Relaxed structures: AlAs0.8125Sb0.1875/GaAs on AlAs0.8125Sb0.1875(001)

Each layer is strained to the substrate's lattice, and an alloy is one quasirandom cell.

A superlattice of the two layers (Al24As44Ga24Sb4), relaxed in r2SCAN:
96
Lattice="8.1445 0 0 0 8.1445 0 0 0 33.9215" pbc="T T T"
Al 0 0.027 0.757
Al 4.072 0.002 0.782
Al 0 4.046 0.757
Al 4.072 4.07 0.782
As 2.024 0.024 2.165
As 6.12 0.024 2.165
As 2.024 4.048 2.165
As 6.12 4.048 2.165
Al 1.948 6.108 3.514
Al 6.196 6.108 3.514
Al 2.041 2.036 3.607
Al 6.103 2.036 3.607
As 0 2.036 4.99
As 4.072 2.036 5.041
As 0 6.108 4.991
Sb 4.072 6.108 5.037
Al 0 0.006 6.388
Al 0 4.067 6.388
Al 4.072 0.095 6.546
Al 4.072 3.977 6.546
As 1.977 0.015 7.863
As 6.167 0.015 7.863
As 1.977 4.057 7.863
As 6.167 4.057 7.863
Al 1.916 2.036 9.272
Al 6.228 2.036 9.272
Al 1.932 6.108 9.253
Al 6.213 6.108 9.253
As 0 2.036 10.777
Sb 4.072 2.036 10.77
As 0 6.108 10.773
Sb 4.072 6.108 10.769
Al 0 0.015 12.182
Al 0 4.058 12.182
Al 4.072 4.073 12.393
Al 4.072 8.144 12.393
As 1.971 0.019 13.682
As 6.173 0.019 13.682
As 1.971 4.053 13.682
As 6.173 4.053 13.682
Al 1.907 6.108 15.038
Al 6.238 6.108 15.038
Al 2.004 2.036 15.121
Al 6.141 2.036 15.121
As 0 2.036 16.547
As 4.072 2.036 16.496
Sb 4.072 6.108 16.499
As 0 6.108 16.559
Ga 0 0.009 17.955
Ga 4.072 0.088 17.994
Ga 4.072 3.984 17.994
Ga 0 4.063 17.955
As 2.028 0.021 19.368
As 6.117 0.021 19.368
As 2.028 4.051 19.368
As 6.117 4.051 19.368
Ga 2.041 6.108 20.741
Ga 6.103 6.108 20.741
Ga 2.018 2.036 20.78
Ga 6.127 2.036 20.78
As 0 6.108 22.136
As 4.072 6.108 22.143
As 0 2.036 22.183
As 4.072 2.036 22.151
Ga 0 4.082 23.549
Ga 4.072 4.073 23.543
Ga 0 8.135 23.549
Ga 4.072 8.143 23.543
As 2.037 4.076 24.939
As 6.107 4.076 24.939
As 2.037 8.141 24.939
As 6.107 8.141 24.939
Ga 2.036 2.036 26.329
Ga 6.109 2.036 26.329
Ga 2.037 6.108 26.333
Ga 6.107 6.108 26.333
As 0 2.036 27.726
As 4.072 2.036 27.723
As 0 6.108 27.726
As 4.072 6.108 27.722
Ga 0 4.073 29.121
Ga 4.072 4.076 29.114
Ga 0 8.144 29.121
Ga 4.072 8.141 29.114
As 2.04 4.076 30.51
As 6.105 4.076 30.51
As 2.04 8.141 30.51
As 6.105 8.141 30.51
Ga 2.046 2.036 31.895
Ga 6.098 2.036 31.895
Ga 2.036 6.108 31.913
Ga 6.109 6.108 31.913
As 0 2.036 33.271
As 4.072 2.036 33.311
As 0 6.108 33.32
As 4.072 6.108 33.318
